Relaxed structures: Rb2KScH6

Films of Rb2KScH6 with (110) faces were cut to different thicknesses. Each has the bulk's composition, and bare surfaces. Indices refer to the conventional cell of the ordered crystal (Fm-3m). The in-plane lattice was held at the bulk's, and all atoms relaxed.

The (110) surface of Rb2KScH6 (Fm-3m), 6.5 Å film, relaxed in PBE (GPAW):
20
Lattice="6.4819 0 0 0 9.1667 0 0 0 19.0612" pbc="T T F"
H 1.625 4.583 7.04
H 4.856 4.583 7.04
K 3.241 0 7.665
Rb 0 2.595 8.102
H 3.241 2.554 8.112
Sc 3.241 4.583 8.124
Rb 0 6.572 8.102
H 3.241 6.612 8.112
H 1.293 0 9.343
H 5.189 0 9.343
H 1.948 4.583 9.719
H 4.534 4.583 9.719
Sc 0 0 10.937
H 0 2.029 10.949
H 0 7.138 10.949
Rb 3.241 1.988 10.959
Rb 3.241 7.178 10.959
K 0 4.583 11.397
H 1.616 0 12.021
H 4.866 0 12.021

The (110) surface of Rb2KScH6 (Fm-3m), 9.7 Å film, relaxed in PBE (GPAW):
30
Lattice="6.4819 0 0 0 9.1667 0 0 0 22.3022" pbc="T T F"
H 1.603 4.583 6.797
H 4.878 4.583 6.797
Sc 3.241 4.583 7.86
K 3.241 0 7.977
Rb 0 2.635 8.006
H 3.241 2.557 8.004
Rb 0 6.532 8.006
H 3.241 6.61 8.004
H 1.92 4.583 9.402
H 4.562 4.583 9.402
H 1.376 0 9.693
H 5.106 0 9.693
Sc 0 0 11.151
H 0 1.995 11.151
Rb 3.241 2.424 11.151
K 0 4.583 11.151
Rb 3.241 6.743 11.151
H 0 7.171 11.151
H 1.376 0 12.609
H 5.106 0 12.609
H 1.92 4.583 12.9
H 4.562 4.583 12.9
K 3.241 0 14.326
Rb 0 2.635 14.297
H 3.241 2.557 14.298
Rb 0 6.532 14.297
H 3.241 6.61 14.298
Sc 3.241 4.583 14.442
H 1.603 4.583 15.505
H 4.878 4.583 15.505

The (110) surface of Rb2KScH6 (Fm-3m), 13.0 Å film, relaxed in PBE (GPAW):
40
Lattice="6.4819 0 0 0 9.1667 0 0 0 25.5431" pbc="T T F"
H 1.616 4.583 6.886
H 4.866 4.583 6.886
K 3.241 0 7.817
Sc 3.241 4.583 7.965
Rb 0 2.637 8.075
H 3.241 2.559 8.094
Rb 0 6.53 8.075
H 3.241 6.607 8.094
H 1.33 0 9.472
H 5.152 0 9.472
H 1.926 4.583 9.526
H 4.555 4.583 9.526
Sc 0 0 10.972
H 0 1.995 11.064
Rb 3.241 2.339 11.104
Rb 3.241 6.828 11.104
H 0 7.172 11.064
K 0 4.583 11.341
H 1.47 0 12.316
H 5.011 0 12.316
H 1.771 4.583 13.227
H 4.711 4.583 13.227
K 3.241 0 14.202
Rb 0 2.244 14.439
Rb 0 6.923 14.439
H 3.241 2.588 14.479
H 3.241 6.578 14.479
Sc 3.241 4.583 14.572
H 1.315 0 16.017
H 5.167 0 16.017
H 1.911 4.583 16.071
H 4.571 4.583 16.071
H 0 2.024 17.449
H 0 7.143 17.449
Rb 3.241 1.947 17.468
Rb 3.241 7.22 17.468
Sc 0 0 17.579
K 0 4.583 17.726
H 1.625 0 18.657
H 4.857 0 18.657
